Relaxed crystal structures

BaSrZn (P4/nmm), relaxed in rev-vdW-DF2:
{"group": "P4/nmm", "origin": 2, "cell": {"a": 4.011, "c": 14.387}, "sites": [["Ba", "2c", 0.25, 0.25, 0.125], ["Sr", "2c", 0.25, 0.25, 0.3876], ["Zn", "2c", 0.25, 0.25, 0.7373]]}

Ba2PdZn (R3m), relaxed in rev-vdW-DF2:
{"group": "R3m", "cell": {"a": 4.543, "c": 24.567}, "sites": [["Ba", "3a", 0, 0, 0], ["Ba", "3a", 0, 0, 0.1711], ["Pd", "3a", 0, 0, 0.4184], ["Zn", "3a", 0, 0, 0.7523]]}

Ba8Pt3Ag (R-3m), relaxed in rev-vdW-DF2:
{"group": "R-3m", "cell": {"a": 9.245, "c": 21.798}, "sites": [["Ba", "6c", 0, 0, 0.244], ["Ba", "18h", 0.1585, 0.8415, 0.089], ["Pt", "9d", 0.5, 0, 0.5], ["Ag", "3b", 0, 0, 0.5]]}

Ba3ZnGa (Cmcm), relaxed in rev-vdW-DF2:
{"group": "Cmcm", "cell": {"a": 5.778, "b": 22.701, "c": 5.782}, "sites": [["Ba", "4c", 0, 0.0779, 0.25], ["Ba", "4c", 0, 0.2495, 0.25], ["Ba", "4c", 0, 0.4203, 0.25], ["Zn", "4c", 0, 0.6607, 0.25], ["Ga", "4c", 0, 0.8403, 0.25]]}

Ba3ZnGa (Amm2), relaxed in rev-vdW-DF2:
{"group": "Amm2", "cell": {"a": 5.191, "b": 4.632, "c": 16.143}, "sites": [["Ba", "2b", 0.5, 0, 0.5983], ["Ba", "2b", 0.5, 0, 0.8917], ["Ba", "2a", 0, 0, 0.2485], ["Zn", "2a", 0, 0, 0.0287], ["Ga", "2a", 0, 0, 0.4605]]}
